Relaxed structures from a DFT study of an O vacancy near the interface of amorphous HfO2 on amorphous In2O3

They can include metastable forms and reference structures, such as a clean host or a free molecule. Learned potentials proposed many of the starting structures, and made any amorphous part.

A reaction's end (H2Hf40In52O157), relaxed in r2SCAN:
251
Lattice="11 0 0 0 11 0 0 0 26.2338" pbc="T T T"
O 10.916 9.496 0.026
O 5.894 9.498 0.136
Hf 7.665 8.127 0.235
O 0.078 4.566 0.327
Hf 5.422 5.58 0.313
O 9.499 7.184 0.302
O 1.084 0.883 0.529
O 3.765 6.575 0.557
In 9.854 0.245 0.705
O 7.762 0.836 0.729
In 1.708 5.847 0.941
O 2.74 3.745 1.004
O 2.818 9.75 1.059
In 5.753 0.358 1.372
In 0.782 2.929 1.402
O 3.801 1.302 1.584
O 6.368 7.194 1.573
In 4.34 8.392 1.591
O 8.61 9.335 1.67
O 9.89 2.052 1.877
O 5.548 4.625 2.04
In 10.649 8.423 1.993
In 7.917 2.971 2.055
O 1.521 7.503 2.229
In 2.133 0.184 2.46
O 6.125 2.013 2.622
In 4.188 3.095 2.717
O 8.226 4.897 2.849
O 1 4.915 2.857
O 5.449 9.95 2.976
O 0.132 10.322 3.032
O 1.382 2.026 3.255
In 7.415 9.257 3.359
In 6.413 5.973 3.455
O 4.263 7.426 3.504
In 10.083 5.391 3.625
O 10.059 7.516 3.809
In 10.259 1.515 3.92
In 2.329 6.531 3.921
O 8.232 2.18 4.118
O 3.484 4.535 4.179
O 7.168 7.603 4.464
O 2.644 10.595 4.475
In 6.348 1.091 4.624
O 4.364 2.03 4.647
O 10.451 3.511 4.72
In 1.575 3.659 4.661
In 4.192 9.059 4.908
O 7.833 10.57 4.887
In 0.744 9.66 5.047
O 6.396 5.027 5.406
O 2.203 8.132 5.375
In 8.279 3.637 5.649
O 1.291 5.625 5.601
O 10.661 0.532 5.686
O 9.208 5.534 5.673
In 8.931 7.567 5.675
In 4.76 3.753 5.847
In 3.187 0.885 6.142
O 5.073 10.69 6.129
O 6.673 2.434 6.303
O 1.819 2.572 6.419
O 10.321 8.962 6.487
O 4.586 7.917 6.691
In 8.938 10.607 6.663
In 10.765 4.996 7.013
In 2.631 6.785 7.077
In 6.006 6.347 7.168
O 7.538 7.926 7.186
O 4.166 5.21 7.286
O 9.637 3.164 7.433
In 0.316 1.62 7.536
O 4.183 2.343 7.48
O 1.849 10.914 7.615
In 5.974 1.394 7.946
In 5.698 9.344 7.902
O 7.37 10.78 8.103
O 1.557 5.057 8.166
O 10.059 6.505 8.291
O 10.087 0.154 8.402
In 2.957 3.635 8.564
O 7.287 5.152 8.601
O 1.676 7.75 8.644
In 0.347 9.329 8.568
O 4.679 10.957 9.044
In 8.245 7.201 9.088
O 5.947 7.646 9.136
O 1.49 2.192 9.371
In 8.7 3.524 9.358
In 2.635 0.364 9.617
O 6.616 2.387 9.673
In 0.66 6.117 9.709
O 9.545 8.883 9.698
O 10.424 4.425 10.042
In 8.602 10.831 9.994
O 4.041 4.176 10.215
In 6.032 4.493 10.184
O 1.289 10.034 10.483
O 9.339 1.829 10.655
In 5.551 0.828 10.912
O 6.646 10.01 10.907
In 0.355 2.908 11.084
O 7.914 7.327 11.202
In 5.666 8.01 11.18
O 7.827 4.279 11.328
O 3.569 7.432 11.254
O 3.569 1.116 11.385
O 0.463 7.164 11.474
O 1.673 4.718 11.573
O 5.727 5.904 11.751
In 9.688 8.286 11.798
In 2.001 8.618 11.824
In 3.65 5.418 11.954
O 9.024 10.3 12.064
In 8.271 2.59 12.428
O 6.713 1.205 12.552
O 0.957 1.61 12.744
In 7.667 5.881 12.738
O 10.228 3.685 12.901
In 0.213 5.516 12.932
In 3.036 2.261 13.053
O 4.471 3.702 13.131
In 10.533 0.038 13.232
O 5.826 8.654 13.23
In 7.183 10.248 13.196
O 0.182 9.066 13.304
O 9.504 6.803 13.416
O 3.106 9.056 13.549
O 9.267 1.559 14.015
O 7.214 3.503 14.191
O 1.62 3.913 14.243
O 3.973 6.081 14.171
O 3.639 1.023 14.626
Hf 0.121 2.661 14.591
O 6.717 6.033 14.585
Hf 4.517 8.085 14.71
O 8.679 9.23 14.694
Hf 5.411 4.323 14.796
O 0.771 6.419 14.755
In 2.234 10.429 14.794
O 0.492 0.541 15.125
Hf 10.423 8.028 15.084
O 6.882 0.344 15.158
Hf 2.43 5.5 15.503
Hf 7.939 2.2 15.598
O 9.691 3.639 15.654
O 1.184 8.825 15.703
O 3.6 3.848 15.931
O 6.129 8.404 15.904
O 3.838 9.752 16.08
Hf 4.934 0.606 16.178
O 5.909 2.596 16.268
O 9.236 6.535 16.286
O 3.335 7.167 16.345
Hf 7.142 6.828 16.442
Hf 8.074 10.065 16.459
O 9.128 0.818 16.581
O 0.895 2.44 16.605
O 5.712 5.349 16.716
O 10.058 9.395 16.889
Hf 0.087 0.724 17.335
Hf 9.403 4.74 17.274
Hf 2.256 8.518 17.341
O 1.761 5.054 17.379
O 8.059 3.224 17.468
O 6.242 10.689 17.49
O 3.699 1.161 17.648
Hf 2.585 3.111 17.604
O 7.859 8.355 17.756
O 1.535 10.416 17.85
Hf 6.267 3.974 17.988
O 0.65 7.476 18.159
O 7.656 5.608 18.281
O 4.413 3.458 18.519
O 10.627 4.43 18.771
Hf 9.889 8.588 18.765
O 8.493 10.349 18.808
O 1.522 1.651 18.94
O 10.094 1.495 19.012
Hf 6.594 9.611 19.094
O 3.153 9.027 19.16
Hf 2.938 0.132 19.335
Hf 1.226 5.803 19.342
O 5.859 7.772 19.382
O 2.158 3.869 19.641
O 3.144 6.257 19.622
O 4.974 10.604 19.942
O 9.012 7.232 19.972
Hf 0.243 2.868 20.059
O 6.159 4.397 20.112
O 10.53 9.832 20.221
Hf 7.142 6.336 20.261
Hf 8.995 0.508 20.41
Hf 4.113 3.62 20.466
Hf 4.017 7.712 20.477
O 7.258 1.707 20.562
O 0.529 7.338 20.713
O 3.745 1.673 20.762
O 7.235 10.133 21.049
O 0.287 4.812 21.167
O 8.526 5.048 21.212
O 1.952 10.728 21.204
O 9.616 2.406 21.329
Hf 5.705 0.665 21.524
O 5.411 6.633 21.517
Hf 0.851 9.076 21.722
Hf 7.574 3.396 21.777
Hf 9.927 6.466 21.833
O 1.138 2.364 21.891
O 3.33 4.622 22.028
O 2.822 8.151 22.044
O 7.808 7.408 22.141
O 5.496 2.73 22.184
O 9.385 0.013 22.367
O 10.049 8.423 22.657
O 4.293 10.922 22.717
Hf 2.54 1.033 22.778
Hf 1.393 4.288 22.831
Hf 8.069 9.472 22.884
O 6.584 4.798 23.104
O 1.13 6.229 23.141
Hf 10.276 1.688 23.28
Hf 6.277 6.833 23.371
O 6.846 0.249 23.498
O 8.288 2.723 23.499
Hf 4.699 4.151 23.511
O 6.091 8.827 23.543
O 0.893 0.537 23.797
O 2.983 2.875 23.808
O 10.875 3.549 23.949
O 9.571 6.187 23.916
O 1.131 8.985 23.858
O 4.343 6.164 24.033
Hf 2.631 7.402 24.003
Hf 5.066 10.335 24.559
O 3.199 0.493 24.842
Hf 10.463 7.893 24.791
O 8.556 8.956 24.792
H 2.23 4.726 24.923
O 3.519 8.986 24.864
O 9.44 1.035 25.012
Hf 7.513 1.709 25.114
H 1.511 4.597 25.138
In 9.48 4.62 25.272
O 6.808 6.559 25.355
O 5.536 1.173 25.548
O 4.977 3.894 25.475
O 1.277 7.166 25.561
Hf 1.797 10.19 25.55
In 3.563 2.268 25.918
O 7.928 3.51 26.126

A reaction's end (H2Hf40In52O157), relaxed in r2SCAN:
251
Lattice="11 0 0 0 11 0 0 0 26.2338" pbc="T T T"
O 10.915 9.452 0.037
Hf 7.665 8.093 0.224
Hf 5.75 5.321 0.327
O 9.55 7.051 0.252
O 5.819 9.392 0.299
O 3.979 6.349 0.417
O 1.157 0.892 0.482
In 9.681 0.077 0.558
O 7.656 0.835 0.657
In 1.916 5.717 0.743
O 2.598 3.6 1.019
O 2.816 9.779 1.036
O 9.865 4.092 1.272
In 4.111 8.206 1.322
In 5.704 0.324 1.404
In 0.615 2.846 1.403
O 3.792 1.265 1.632
O 6.658 6.968 1.57
O 8.689 9.304 1.627
O 9.89 1.583 1.948
In 10.846 8.333 1.934
In 8.041 2.871 2.014
O 5.45 4.632 2.137
O 1.793 7.425 2.072
In 2.112 0.177 2.448
O 6.152 2.043 2.576
In 4.186 3.055 2.719
O 1.081 4.945 2.791
O 0.322 10.081 3.127
In 10.025 5.24 3.218
O 1.341 1.988 3.268
O 8.004 4.676 3.273
In 7.577 9.267 3.345
O 5.699 10.218 3.278
O 4.38 7.484 3.353
In 6.292 6.048 3.487
O 10.036 7.316 3.595
In 2.377 6.473 3.848
In 10.267 1.4 3.979
O 8.259 2.015 4.083
O 3.471 4.535 4.195
In 6.387 1.019 4.545
O 10.398 3.508 4.539
O 7.205 7.645 4.459
O 2.785 10.584 4.473
O 4.394 2.051 4.639
In 1.515 3.676 4.615
In 4.353 9.082 4.816
O 8.015 10.502 4.926
In 0.933 9.644 5.13
In 8.21 3.74 5.321
O 2.355 8.067 5.296
O 6.305 5.149 5.44
O 1.317 5.621 5.608
In 9.011 7.485 5.559
O 10.768 0.454 5.717
In 4.763 3.778 5.839
O 9.211 5.492 5.783
In 3.249 0.919 6.1
O 6.691 2.518 6.181
O 5.2 10.775 6.151
O 1.833 2.562 6.36
O 10.435 8.836 6.422
O 4.707 7.974 6.615
In 9.051 10.477 6.686
In 10.777 4.973 7.03
In 2.665 6.729 7.02
In 6.064 6.386 7.178
O 7.681 7.951 7.168
O 4.205 5.237 7.325
O 9.762 3.095 7.438
In 0.373 1.596 7.534
O 4.222 2.364 7.464
O 1.943 10.879 7.529
In 6.054 1.399 7.794
In 5.814 9.364 7.851
O 7.471 10.809 8.085
O 1.591 5.003 8.161
O 10.202 0.058 8.394
O 10.16 6.49 8.372
In 2.999 3.614 8.585
O 7.332 5.17 8.6
O 1.763 7.687 8.606
In 0.394 9.213 8.59
O 4.764 10.964 8.946
In 8.321 7.178 9.079
O 5.998 7.66 9.089
In 8.75 3.499 9.299
O 1.556 2.132 9.364
In 2.711 0.3 9.531
O 6.671 2.399 9.544
O 9.586 8.867 9.716
In 0.757 6.035 9.759
O 10.479 4.349 10.028
In 8.688 10.819 9.995
O 4.087 4.118 10.244
In 6.07 4.488 10.157
O 1.397 9.962 10.398
O 9.35 1.809 10.614
In 5.638 0.831 10.769
O 6.683 9.996 10.845
In 0.381 2.846 11.102
In 5.696 7.992 11.148
O 7.936 7.304 11.189
O 3.589 7.428 11.249
O 3.659 1.031 11.287
O 7.851 4.271 11.291
O 1.694 4.751 11.542
O 0.476 7.162 11.472
O 5.748 5.891 11.732
In 9.698 8.277 11.822
In 2.012 8.613 11.847
In 3.673 5.419 11.969
O 9.017 10.298 12.07
In 8.299 2.597 12.405
O 6.71 1.239 12.463
In 7.679 5.859 12.744
O 1.058 1.68 12.788
In 3.128 2.163 12.937
O 10.228 3.689 12.873
In 0.241 5.517 12.968
O 4.422 3.708 13.149
In 7.118 10.288 13.149
O 5.823 8.664 13.185
O 0.21 9.043 13.314
O 9.504 6.799 13.431
O 3.12 9.075 13.551
In 10.247 10.846 13.633
O 9.253 1.614 14.026
O 7.19 3.507 14.167
O 3.991 6.111 14.184
O 1.519 4.079 14.29
O 3.667 1.019 14.585
Hf 0.151 2.684 14.567
O 6.722 6.036 14.594
O 8.783 9.397 14.643
Hf 4.527 8.124 14.722
Hf 5.39 4.343 14.81
O 0.796 6.512 14.764
In 2.234 10.461 14.779
O 6.873 0.373 15.128
Hf 10.455 8.014 15.145
O 0.503 0.576 15.168
Hf 2.431 5.548 15.537
Hf 7.927 2.24 15.61
O 9.676 3.648 15.654
O 1.185 8.897 15.732
O 6.215 8.468 15.827
O 3.574 3.884 15.943
O 3.852 9.787 16.073
Hf 4.914 0.646 16.189
O 5.888 2.633 16.263
O 9.213 6.55 16.28
O 3.347 7.234 16.351
Hf 7.135 6.849 16.459
Hf 8.045 10.086 16.479
O 9.121 0.835 16.579
O 0.885 2.485 16.605
O 5.683 5.38 16.723
O 10.01 9.361 16.888
Hf 9.392 4.748 17.281
Hf 0.077 0.808 17.401
O 1.726 5.101 17.387
Hf 2.256 8.569 17.377
O 8.029 3.251 17.478
O 6.237 10.742 17.481
O 3.64 1.195 17.624
Hf 2.552 3.162 17.638
O 7.82 8.388 17.776
O 1.482 10.45 17.904
Hf 6.23 4.002 18.008
O 0.648 7.522 18.143
O 7.639 5.63 18.259
O 4.383 3.463 18.557
O 10.591 4.481 18.806
Hf 9.883 8.637 18.802
O 8.471 10.401 18.822
O 1.477 1.71 18.957
O 10.056 1.57 19.051
Hf 6.563 9.696 19.128
O 3.167 9.084 19.184
Hf 2.908 0.191 19.366
Hf 1.193 5.854 19.37
O 5.832 7.859 19.367
O 2.109 3.921 19.648
O 3.132 6.292 19.58
O 9.043 7.216 19.927
O 4.958 10.744 19.914
Hf 0.209 2.944 20.131
O 6.121 4.465 20.096
Hf 7.142 6.405 20.214
O 10.474 9.896 20.261
Hf 8.937 0.59 20.452
Hf 4.059 3.688 20.514
Hf 4.011 7.712 20.484
O 7.193 1.793 20.599
O 0.506 7.401 20.68
O 3.642 1.729 20.791
O 7.189 10.225 21.077
O 0.259 4.89 21.228
O 1.901 10.779 21.205
O 8.431 5.129 21.278
O 9.559 2.488 21.357
Hf 5.627 0.766 21.547
O 5.453 6.664 21.474
Hf 0.832 9.11 21.723
Hf 7.451 3.487 21.823
Hf 9.9 6.511 21.864
O 1.044 2.48 21.999
O 3.163 4.713 22.001
O 7.8 7.554 22.05
O 2.786 8.125 22.024
O 5.349 2.843 22.179
O 9.324 0.112 22.406
O 10.022 8.486 22.655
O 4.246 10.914 22.708
Hf 2.451 1.08 22.802
Hf 8.064 9.536 22.918
Hf 1.293 4.403 23.019
O 6.45 4.792 23.182
O 0.771 6.428 23.219
Hf 10.196 1.812 23.324
Hf 6.382 6.829 23.351
O 6.764 0.33 23.525
O 8.185 2.759 23.5
Hf 4.467 4.34 23.574
O 6.162 8.849 23.648
O 0.793 0.602 23.815
O 2.866 2.897 23.83
O 1.146 9.046 23.81
O 9.359 6.214 23.936
O 4.46 6.386 23.889
Hf 2.621 7.346 23.976
O 10.771 3.65 24.139
H 2.53 5.242 24.362
Hf 5.02 10.329 24.532
Hf 10.513 7.83 24.707
O 3.139 0.461 24.782
O 8.632 9.007 24.828
O 3.525 8.937 24.883
O 9.324 1.187 25.055
Hf 7.353 1.811 25.104
O 6.886 6.562 25.329
O 4.825 3.866 25.482
Hf 1.766 10.157 25.522
O 5.425 1.123 25.584
In 9.42 4.835 25.566
O 1.368 7.357 25.605
In 3.427 2.204 25.918
O 7.519 3.716 26.144
H 0.598 4.904 26.062

A reaction's end (H2Hf40In52O157), relaxed in r2SCAN:
251
Lattice="11 0 0 0 11 0 0 0 26.2338" pbc="T T T"
O 10.916 9.497 0.026
O 5.896 9.499 0.136
Hf 7.666 8.127 0.235
O 0.081 4.567 0.327
Hf 5.422 5.581 0.313
O 9.5 7.182 0.301
O 1.086 0.883 0.529
O 3.765 6.577 0.558
In 9.856 0.247 0.703
O 7.764 0.838 0.73
In 1.708 5.849 0.942
O 2.743 3.745 1.004
O 2.818 9.749 1.06
In 5.755 0.358 1.372
In 0.784 2.931 1.404
O 3.802 1.302 1.584
O 6.369 7.194 1.573
In 4.343 8.393 1.591
O 8.61 9.335 1.67
O 9.893 2.053 1.876
O 5.548 4.626 2.04
In 10.649 8.424 1.994
In 7.919 2.97 2.055
O 1.519 7.503 2.232
In 2.134 0.183 2.461
O 6.125 2.015 2.622
In 4.188 3.095 2.717
O 8.228 4.896 2.85
O 1.001 4.914 2.857
O 5.452 9.951 2.977
O 0.133 10.322 3.035
O 1.384 2.026 3.256
In 7.416 9.255 3.359
In 6.416 5.972 3.455
O 4.262 7.427 3.505
In 10.085 5.391 3.627
O 10.056 7.516 3.808
In 10.26 1.512 3.918
In 2.33 6.531 3.922
O 8.233 2.176 4.116
O 3.484 4.535 4.18
O 7.166 7.602 4.465
O 2.646 10.594 4.476
In 6.348 1.09 4.623
O 4.364 2.029 4.646
O 10.45 3.509 4.717
In 1.574 3.659 4.663
In 4.193 9.058 4.909
O 7.833 10.568 4.888
In 0.746 9.661 5.05
O 6.397 5.026 5.405
O 2.203 8.132 5.377
In 8.281 3.635 5.646
O 1.288 5.625 5.601
O 10.661 0.532 5.687
O 9.209 5.533 5.675
In 8.931 7.566 5.676
In 4.762 3.752 5.847
In 3.188 0.885 6.142
O 5.074 10.69 6.129
O 6.675 2.433 6.301
O 1.82 2.572 6.42
O 10.321 8.961 6.488
O 4.587 7.916 6.692
In 8.939 10.607 6.663
In 10.763 4.997 7.017
In 2.631 6.785 7.079
In 6.007 6.346 7.167
O 7.539 7.926 7.187
O 4.166 5.209 7.285
O 9.637 3.162 7.432
In 0.316 1.619 7.536
O 4.184 2.343 7.479
O 1.849 10.913 7.614
In 5.975 1.393 7.944
In 5.698 9.342 7.903
O 7.37 10.779 8.104
O 1.558 5.058 8.166
O 10.061 6.509 8.294
O 10.087 0.153 8.403
In 2.957 3.634 8.563
O 7.287 5.151 8.601
O 1.677 7.75 8.647
In 0.345 9.326 8.57
O 4.678 10.956 9.043
In 8.244 7.2 9.09
O 5.947 7.644 9.137
O 1.49 2.191 9.371
In 8.698 3.521 9.357
In 2.634 0.362 9.616
O 6.616 2.387 9.671
In 0.662 6.115 9.713
O 9.544 8.883 9.7
O 10.424 4.421 10.034
In 8.602 10.83 9.995
O 4.04 4.174 10.214
In 6.031 4.493 10.183
O 1.287 10.034 10.484
O 9.338 1.828 10.656
In 5.551 0.827 10.91
O 6.645 10.008 10.907
In 0.353 2.908 11.082
O 7.913 7.325 11.203
In 5.665 8.009 11.181
O 7.826 4.279 11.326
O 3.568 7.431 11.254
O 3.569 1.113 11.383
O 0.461 7.164 11.476
O 1.67 4.721 11.57
O 5.726 5.902 11.752
In 9.686 8.286 11.8
In 2 8.618 11.824
In 3.649 5.417 11.954
O 9.022 10.3 12.065
In 8.27 2.589 12.427
O 6.711 1.205 12.551
O 0.957 1.612 12.743
In 7.667 5.879 12.739
O 10.227 3.686 12.898
In 0.213 5.517 12.935
In 3.037 2.258 13.051
O 4.468 3.702 13.13
In 10.533 0.039 13.23
O 5.825 8.654 13.231
In 7.182 10.248 13.196
O 0.181 9.067 13.305
O 9.503 6.802 13.417
O 3.105 9.055 13.55
O 9.266 1.56 14.014
O 7.213 3.504 14.189
O 1.617 3.917 14.242
O 3.973 6.081 14.172
O 3.638 1.022 14.625
Hf 0.12 2.662 14.591
O 6.716 6.033 14.585
Hf 4.516 8.084 14.711
O 8.677 9.229 14.695
Hf 5.409 4.324 14.796
O 0.771 6.421 14.756
In 2.233 10.429 14.794
O 0.491 0.542 15.123
Hf 10.422 8.029 15.084
O 6.881 0.344 15.158
Hf 2.43 5.501 15.504
Hf 7.938 2.201 15.597
O 9.691 3.641 15.653
O 1.184 8.825 15.704
O 3.599 3.848 15.93
O 6.127 8.405 15.905
O 3.838 9.753 16.08
Hf 4.933 0.606 16.178
O 5.908 2.597 16.266
O 9.236 6.536 16.287
O 3.335 7.168 16.345
Hf 7.142 6.829 16.442
Hf 8.073 10.066 16.459
O 9.127 0.82 16.58
O 0.894 2.44 16.604
O 5.711 5.349 16.716
O 10.058 9.398 16.889
Hf 0.086 0.724 17.334
Hf 9.403 4.74 17.274
Hf 2.256 8.518 17.341
O 1.761 5.054 17.379
O 8.058 3.225 17.468
O 6.242 10.69 17.489
O 3.699 1.162 17.648
Hf 2.584 3.111 17.604
O 7.859 8.356 17.756
O 1.535 10.417 17.85
Hf 6.267 3.975 17.987
O 0.649 7.476 18.16
O 7.655 5.608 18.28
O 4.412 3.459 18.518
O 10.627 4.431 18.772
Hf 9.888 8.589 18.764
O 8.492 10.35 18.808
O 1.522 1.652 18.94
O 10.094 1.495 19.012
Hf 6.593 9.612 19.094
O 3.153 9.028 19.16
Hf 2.937 0.133 19.335
Hf 1.226 5.804 19.342
O 5.859 7.773 19.381
O 2.158 3.869 19.641
O 3.145 6.257 19.622
O 4.974 10.604 19.942
O 9.012 7.232 19.971
Hf 0.243 2.868 20.059
O 6.159 4.397 20.112
O 10.529 9.832 20.221
Hf 7.142 6.337 20.261
Hf 8.995 0.509 20.409
Hf 4.112 3.621 20.465
Hf 4.018 7.712 20.477
O 7.258 1.707 20.561
O 0.529 7.337 20.714
O 3.745 1.673 20.761
O 7.235 10.133 21.048
O 0.287 4.812 21.167
O 8.526 5.048 21.211
O 1.952 10.729 21.203
O 9.615 2.406 21.328
Hf 5.705 0.666 21.524
O 5.411 6.634 21.517
Hf 0.851 9.076 21.721
Hf 7.574 3.396 21.776
Hf 9.927 6.466 21.833
O 1.137 2.364 21.891
O 3.33 4.622 22.029
O 2.823 8.151 22.044
O 7.809 7.408 22.14
O 5.497 2.73 22.183
O 9.386 0.013 22.366
O 10.049 8.423 22.657
O 4.293 10.922 22.717
Hf 2.539 1.033 22.779
Hf 1.393 4.288 22.832
Hf 8.069 9.473 22.884
O 6.585 4.798 23.103
O 1.132 6.229 23.143
Hf 10.276 1.688 23.279
Hf 6.278 6.833 23.371
O 6.846 0.249 23.498
O 8.287 2.722 23.498
Hf 4.7 4.151 23.511
O 6.091 8.827 23.543
O 0.893 0.538 23.798
O 2.984 2.875 23.808
O 10.874 3.55 23.949
O 9.571 6.188 23.916
O 1.132 8.986 23.858
O 4.344 6.164 24.034
Hf 2.632 7.402 24.003
Hf 5.067 10.336 24.559
O 3.199 0.494 24.843
Hf 10.464 7.894 24.79
O 8.556 8.956 24.792
H 2.23 4.721 24.925
O 3.52 8.987 24.864
O 9.44 1.035 25.011
Hf 7.514 1.71 25.114
H 1.51 4.598 25.137
In 9.482 4.624 25.275
O 6.808 6.559 25.355
O 5.537 1.174 25.548
O 4.978 3.894 25.475
O 1.278 7.167 25.562
Hf 1.798 10.189 25.552
In 3.564 2.268 25.918
O 7.93 3.511 26.126

A reaction's end (H2Hf40In52O157), relaxed in r2SCAN:
251
Lattice="11 0 0 0 11 0 0 0 26.2338" pbc="T T T"
O 8.025 3.615 0.018
O 10.893 9.466 0.015
Hf 5.353 5.264 0.141
Hf 7.689 8.104 0.238
O 5.841 9.42 0.248
O 9.498 7.112 0.284
O 0.122 4.53 0.406
In 9.749 0.222 0.568
O 1.085 0.795 0.559
O 3.831 6.473 0.629
O 7.681 0.962 0.738
In 1.766 5.781 0.862
O 2.834 3.662 0.999
O 2.826 9.671 1.099
In 0.838 2.828 1.343
In 5.761 0.305 1.426
In 4.383 8.293 1.462
O 3.82 1.244 1.606
O 8.673 9.422 1.639
O 9.954 1.943 1.856
O 6.627 7.434 1.879
O 5.575 4.626 1.993
In 10.661 8.428 1.968
In 7.981 2.838 2.061
O 1.452 7.403 2.219
In 2.17 0.124 2.468
O 6.125 2.029 2.674
In 4.217 3.046 2.726
O 1.084 4.865 2.886
O 8.259 4.681 3.091
O 0.226 10.233 3.145
O 5.637 10.141 3.243
O 1.438 1.98 3.251
In 7.462 9.028 3.321
In 6.505 5.909 3.422
O 4.24 7.504 3.44
In 10.168 5.356 3.619
O 9.85 7.461 3.695
In 10.346 1.383 3.872
In 2.373 6.497 3.878
O 8.306 1.927 4.087
O 3.533 4.505 4.188
O 2.722 10.557 4.508
In 6.388 0.899 4.57
O 7.064 7.511 4.633
O 4.373 1.973 4.663
O 10.463 3.421 4.662
In 1.596 3.622 4.653
In 4.282 9.045 4.893
O 7.913 10.333 4.919
In 0.849 9.643 5.13
O 6.441 4.949 5.39
O 2.26 8.074 5.373
In 8.334 3.562 5.462
O 1.282 5.593 5.583
O 10.723 0.49 5.705
O 9.27 5.486 5.683
In 8.932 7.519 5.673
In 4.822 3.689 5.822
In 3.231 0.871 6.142
O 6.74 2.341 6.21
O 5.13 10.673 6.186
O 1.849 2.559 6.434
O 10.372 8.883 6.475
In 8.996 10.55 6.646
O 4.638 7.901 6.68
In 10.772 4.959 7.058
In 6.064 6.325 7.087
In 2.665 6.733 7.053
O 4.216 5.185 7.238
O 7.599 7.886 7.24
O 9.657 3.101 7.387
In 0.338 1.583 7.529
O 4.235 2.325 7.473
O 1.891 10.873 7.571
In 6.024 1.339 7.866
In 5.752 9.299 7.922
O 1.603 5.032 8.148
O 7.422 10.744 8.085
O 10.109 6.492 8.335
O 10.133 0.086 8.391
In 2.981 3.593 8.54
O 7.301 5.131 8.573
O 1.716 7.697 8.624
In 0.347 9.233 8.59
O 4.71 10.931 9.008
In 8.27 7.14 9.122
O 5.947 7.604 9.145
In 8.692 3.465 9.306
O 1.52 2.141 9.353
In 2.661 0.309 9.582
O 6.633 2.37 9.593
In 0.727 6.051 9.745
O 9.553 8.849 9.718
O 10.468 4.324 9.905
In 8.629 10.793 9.993
O 4.05 4.166 10.19
In 6.038 4.493 10.155
O 1.335 9.974 10.438
O 9.329 1.794 10.618
O 6.676 9.99 10.845
In 5.583 0.801 10.854
In 0.349 2.877 11.073
O 7.916 7.287 11.214
In 5.677 7.983 11.187
O 3.6 1.091 11.326
O 7.843 4.264 11.27
O 3.562 7.417 11.27
O 1.655 4.734 11.517
O 0.449 7.149 11.469
O 5.731 5.871 11.747
In 9.676 8.267 11.834
In 1.987 8.6 11.865
In 3.649 5.403 11.959
O 9.025 10.294 12.065
In 8.272 2.588 12.405
O 6.715 1.199 12.501
O 0.964 1.609 12.738
O 10.22 3.687 12.844
In 7.669 5.83 12.762
In 3.051 2.207 13.007
In 0.224 5.513 12.967
O 4.42 3.701 13.128
O 5.818 8.68 13.198
In 7.183 10.262 13.218
In 10.48 0.006 13.328
O 0.195 9.059 13.294
O 9.493 6.788 13.427
O 3.108 9.089 13.553
O 9.258 1.589 14.003
O 7.195 3.529 14.142
O 1.558 3.992 14.231
O 3.972 6.097 14.169
O 3.641 1.03 14.604
Hf 0.113 2.681 14.598
O 6.702 6.048 14.593
Hf 4.512 8.113 14.721
O 8.728 9.315 14.676
Hf 5.379 4.347 14.804
O 0.775 6.479 14.753
In 2.234 10.453 14.822
O 6.879 0.378 15.142
O 0.492 0.573 15.131
Hf 10.424 8.052 15.132
Hf 2.418 5.536 15.524
Hf 7.92 2.239 15.591
O 9.669 3.672 15.633
O 1.18 8.867 15.719
O 3.573 3.879 15.93
O 6.154 8.452 15.855
O 3.848 9.78 16.082
Hf 4.917 0.643 16.196
O 5.886 2.638 16.237
O 9.215 6.566 16.275
O 3.327 7.214 16.334
Hf 7.129 6.864 16.459
Hf 8.069 10.105 16.48
O 9.12 0.868 16.575
O 0.88 2.476 16.598
O 5.678 5.383 16.714
O 10.039 9.418 16.902
Hf 9.378 4.768 17.277
Hf 0.071 0.782 17.384
O 1.732 5.09 17.375
Hf 2.248 8.552 17.377
O 8.021 3.261 17.453
O 6.238 10.745 17.484
O 3.657 1.19 17.636
Hf 2.56 3.149 17.642
O 7.836 8.398 17.752
O 1.506 10.446 17.869
Hf 6.232 4.017 18.003
O 0.636 7.51 18.125
O 7.636 5.64 18.261
O 4.394 3.46 18.551
O 10.595 4.47 18.772
Hf 9.894 8.641 18.807
O 8.472 10.401 18.809
O 1.483 1.695 18.944
O 10.063 1.562 19.03
Hf 6.564 9.675 19.115
O 3.138 9.074 19.188
O 5.822 7.832 19.341
Hf 2.914 0.174 19.372
Hf 1.198 5.849 19.351
O 2.124 3.915 19.63
O 3.122 6.318 19.586
O 9.004 7.249 19.93
O 4.952 10.681 19.937
Hf 0.219 2.932 20.104
O 6.115 4.48 20.1
Hf 7.118 6.414 20.251
O 10.484 9.908 20.253
Hf 8.937 0.589 20.43
Hf 4.093 3.646 20.523
Hf 4.009 7.73 20.497
O 7.193 1.775 20.576
O 0.471 7.431 20.648
O 3.652 1.696 20.78
O 7.202 10.195 21.053
O 0.27 4.908 21.157
O 1.899 10.762 21.216
O 9.574 2.478 21.342
O 8.449 5.122 21.258
O 5.457 6.746 21.531
Hf 5.638 0.742 21.569
Hf 0.818 9.109 21.737
Hf 7.449 3.477 21.796
Hf 9.877 6.539 21.843
O 1.106 2.485 21.95
O 3.222 4.698 21.985
O 2.753 8.096 22.04
O 7.802 7.542 22.062
O 5.374 2.809 22.154
O 9.309 0.111 22.386
O 10.005 8.518 22.664
O 4.212 10.911 22.719
Hf 2.446 1.074 22.81
Hf 1.298 4.425 22.915
Hf 8.033 9.558 22.905
O 6.439 4.822 23.102
O 0.693 6.426 23.162
Hf 10.172 1.784 23.315
Hf 6.426 6.805 23.412
O 6.729 0.315 23.46
O 8.163 2.782 23.496
Hf 4.456 4.331 23.627
O 6.152 8.822 23.644
O 0.781 0.597 23.794
O 2.929 2.886 23.867
O 9.246 6.274 23.935
O 1.135 9.006 23.865
O 10.781 3.665 23.986
O 4.485 6.396 23.973
Hf 2.586 7.32 23.979
H 2.466 5.272 24.236
Hf 5.011 10.272 24.518
Hf 10.465 7.865 24.721
O 3.116 0.457 24.836
O 8.573 9 24.826
O 3.492 8.903 24.894
O 9.286 1.179 25.019
Hf 7.293 1.944 25.147
O 5.552 3.434 25.285
H 3.817 4.732 25.391
In 9.508 4.776 25.382
O 6.724 6.526 25.523
O 5.475 0.96 25.613
O 1.27 7.173 25.582
Hf 1.795 10.119 25.578
In 3.661 2.21 25.874
